Relaxed crystal structures

Al4Si2O8(OH)F3 (Pc), relaxed in r2SCAN:
{"group": "Pc", "cell": {"a": 4.662, "b": 8.844, "c": 9.594, "beta": 119.05}, "sites": [["Al", "2a", 0, 0.1193, 0], ["Al", "2a", 0.0219, 0.3809, 0.8355], ["Al", "2a", 0.3332, 0.1193, 0.3378], ["Al", "2a", 0.6873, 0.3814, 0.5002], ["H", "2a", 0.8353, -0.0031, 0.7565], ["Si", "2a", 0.359, 0.1925, 0.6679], ["Si", "2a", 0.6586, 0.3111, 0.1676], ["O", "2a", 0.0405, 0.0033, 0.8542], ["O", "2a", 0.0514, 0.2811, 0.6673], ["O", "2a", 0.3174, 0.0063, 0.6686], ["O", "2a", 0.3128, 0.2631, 0.0107], ["O", "2a", 0.3929, 0.2417, 0.5113], ["O", "2a", 0.6278, 0.2612, 0.3253], ["O", "2a", 0.7018, 0.2421, 0.8264], ["O", "2a", 0.7192, 0.4941, 0.1682], ["O", "2a", 0.9634, 0.2189, 0.1665], ["F", "2a", 0.3538, 0.498, 0.3605], ["F", "2a", 0.6682, 0.0029, 0.4813], ["F", "2a", 0.9686, 0.4987, 0.9748]]}

In4Ge2O8(OH)F3 (Pc), relaxed in r2SCAN:
{"group": "Pc", "cell": {"a": 5.062, "b": 9.911, "c": 10.752, "beta": 118.08}, "sites": [["In", "2a", 0, 0.1189, 0], ["In", "2a", 0.0386, 0.379, 0.8314], ["In", "2a", 0.3289, 0.1205, 0.3343], ["In", "2a", 0.7071, 0.3808, 0.4986], ["H", "2a", 0.8094, -0.0092, 0.7601], ["Ge", "2a", 0.3738, 0.1905, 0.6661], ["Ge", "2a", 0.6609, 0.3136, 0.1648], ["O", "2a", 0.0025, -0.0015, 0.843], ["O", "2a", 0.0626, 0.2713, 0.6645], ["O", "2a", 0.3339, 0.0119, 0.6689], ["O", "2a", 0.3328, 0.2629, 0.0133], ["O", "2a", 0.397, 0.2418, 0.5139], ["O", "2a", 0.6355, 0.2618, 0.3168], ["O", "2a", 0.697, 0.2423, 0.8199], ["O", "2a", 0.7332, 0.488, 0.1654], ["O", "2a", 0.9635, 0.225, 0.1641], ["F", "2a", 0.3993, 0.5078, 0.3465], ["F", "2a", 0.6506, -0.0003, 0.4927], ["F", "2a", 1.0383, 0.5087, 0.9827]]}

Ga2GeO4(OH)2 (Pna21), relaxed in r2SCAN:
{"group": "Pbn2_1", "cell": {"a": 4.938, "b": 9.313, "c": 8.729}, "sites": [["Ga", "4a", 0.8992, 0.1389, 0.0798], ["Ga", "4a", 0.906, 0.1276, 0.4221], ["Ge", "4a", 0.4063, 0.9419, 0.2516], ["O", "4a", 0.7278, 0.0246, 0.2496], ["O", "4a", 0.4463, 0.7529, 0.249], ["O", "4a", 0.2242, 1.0034, 0.0887], ["O", "4a", 0.2132, 0.9926, 0.4139], ["O", "4a", 0.5659, 0.2465, 0.0729], ["O", "4a", 0.5846, 0.2455, 0.4317], ["H", "4a", 0.4295, 0.1711, 0.0794], ["H", "4a", 0.535, 0.2691, 0.3276]]}

Al2SiO4(OH)2 (Pna21), relaxed in r2SCAN:
{"group": "Pbn2_1", "cell": {"a": 4.742, "b": 8.912, "c": 8.388}, "sites": [["Al", "4a", 0.9015, 0.1366, 0.0798], ["Al", "4a", 0.9062, 0.1282, 0.4201], ["Si", "4a", 0.4037, 0.9409, 0.251], ["O", "4a", 0.7116, 0.0257, 0.2495], ["O", "4a", 0.4492, 0.7572, 0.2476], ["O", "4a", 0.2194, 0.9977, 0.0943], ["O", "4a", 0.2118, 0.9901, 0.4069], ["O", "4a", 0.5771, 0.248, 0.0676], ["O", "4a", 0.5914, 0.2485, 0.4337], ["H", "4a", 0.4311, 0.1733, 0.0836], ["H", "4a", 0.5351, 0.271, 0.3259]]}

Al2GeO4(OH)2 (Pna21), relaxed in r2SCAN:
{"group": "Pbn2_1", "cell": {"a": 4.83, "b": 9.095, "c": 8.515}, "sites": [["Al", "4a", 0.9036, 0.1364, 0.0798], ["Al", "4a", 0.9079, 0.1286, 0.4217], ["Ge", "4a", 0.4065, 0.9399, 0.2521], ["O", "4a", 0.7295, 0.0288, 0.2501], ["O", "4a", 0.448, 0.7466, 0.2486], ["O", "4a", 0.2158, 1, 0.0862], ["O", "4a", 0.2063, 0.9922, 0.4165], ["O", "4a", 0.5785, 0.2452, 0.0645], ["O", "4a", 0.5927, 0.2464, 0.4372], ["H", "4a", 0.4356, 0.1713, 0.0785], ["H", "4a", 0.5274, 0.2616, 0.3315]]}

Al4Ge2O8(OH)F3 (Pc), relaxed in r2SCAN:
{"group": "Pc", "cell": {"a": 4.761, "b": 9.042, "c": 9.756, "beta": 119.2}, "sites": [["Al", "2a", 0, 0.1191, 0], ["Al", "2a", 0.0153, 0.3813, 0.8375], ["Al", "2a", 0.3343, 0.1185, 0.3395], ["Al", "2a", 0.6788, 0.3814, 0.5003], ["H", "2a", 0.8415, -0.0081, 0.7627], ["Ge", "2a", 0.352, 0.1914, 0.6689], ["Ge", "2a", 0.6588, 0.3116, 0.1688], ["O", "2a", 0.0451, 0.0027, 0.8574], ["O", "2a", 0.0306, 0.284, 0.6687], ["O", "2a", 0.3185, -0.0044, 0.6698], ["O", "2a", 0.2967, 0.2614, 0.0034], ["O", "2a", 0.3848, 0.243, 0.5038], ["O", "2a", 0.6288, 0.2591, 0.3349], ["O", "2a", 0.7112, 0.2437, 0.8362], ["O", "2a", 0.7137, 0.5038, 0.1691], ["O", "2a", 0.9778, 0.2151, 0.1679], ["F", "2a", 0.3466, 0.4988, 0.3648], ["F", "2a", 0.6682, 0.0019, 0.4791], ["F", "2a", 0.9547, 0.5, 0.9725]]}

In4Si2O8(OH)F3 (Pc), relaxed in r2SCAN:
{"group": "Pc", "cell": {"a": 4.94, "b": 9.76, "c": 10.558, "beta": 117.83}, "sites": [["In", "2a", 0, 0.1199, 0], ["In", "2a", 0.0358, 0.3789, 0.8296], ["In", "2a", 0.33, 0.1212, 0.3327], ["In", "2a", 0.7056, 0.3811, 0.4988], ["H", "2a", 0.8052, -0.0005, 0.7517], ["Si", "2a", 0.3718, 0.1912, 0.6648], ["Si", "2a", 0.6602, 0.313, 0.1639], ["O", "2a", -0.0075, -0.0046, 0.8412], ["O", "2a", 0.0765, 0.2696, 0.6634], ["O", "2a", 0.3278, 0.0228, 0.6673], ["O", "2a", 0.3443, 0.2669, 0.0205], ["O", "2a", 0.4004, 0.2383, 0.5213], ["O", "2a", 0.6302, 0.2663, 0.3077], ["O", "2a", 0.6835, 0.2385, 0.8097], ["O", "2a", 0.7315, 0.4782, 0.1647], ["O", "2a", 0.9477, 0.228, 0.1631], ["F", "2a", 0.4047, 0.5102, 0.3423], ["F", "2a", 0.6453, -0.0018, 0.4962], ["F", "2a", 1.0498, 0.5105, 0.9851]]}

Ga4Ge2O8(OH)F3 (Pc), relaxed in r2SCAN:
{"group": "Pc", "cell": {"a": 4.853, "b": 9.283, "c": 10.006, "beta": 118.87}, "sites": [["Ga", "2a", 0, 0.1194, 0], ["Ga", "2a", 0.0188, 0.3795, 0.8348], ["Ga", "2a", 0.3279, 0.1197, 0.3374], ["Ga", "2a", 0.6845, 0.3796, 0.4996], ["H", "2a", 0.8276, -0.0113, 0.7635], ["Ge", "2a", 0.3561, 0.191, 0.6684], ["Ge", "2a", 0.6571, 0.3129, 0.1668], ["O", "2a", 0.0313, 0.0032, 0.8518], ["O", "2a", 0.0347, 0.2782, 0.6671], ["O", "2a", 0.326, -0.0001, 0.6701], ["O", "2a", 0.3073, 0.2608, 0.0044], ["O", "2a", 0.3802, 0.2443, 0.5051], ["O", "2a", 0.6321, 0.2582, 0.33], ["O", "2a", 0.7028, 0.2446, 0.8327], ["O", "2a", 0.7141, 0.5004, 0.1676], ["O", "2a", 0.9724, 0.2189, 0.1661], ["F", "2a", 0.3576, 0.5001, 0.3553], ["F", "2a", 0.6651, 0.0033, 0.4865], ["F", "2a", 0.9816, 0.5017, 0.9787]]}
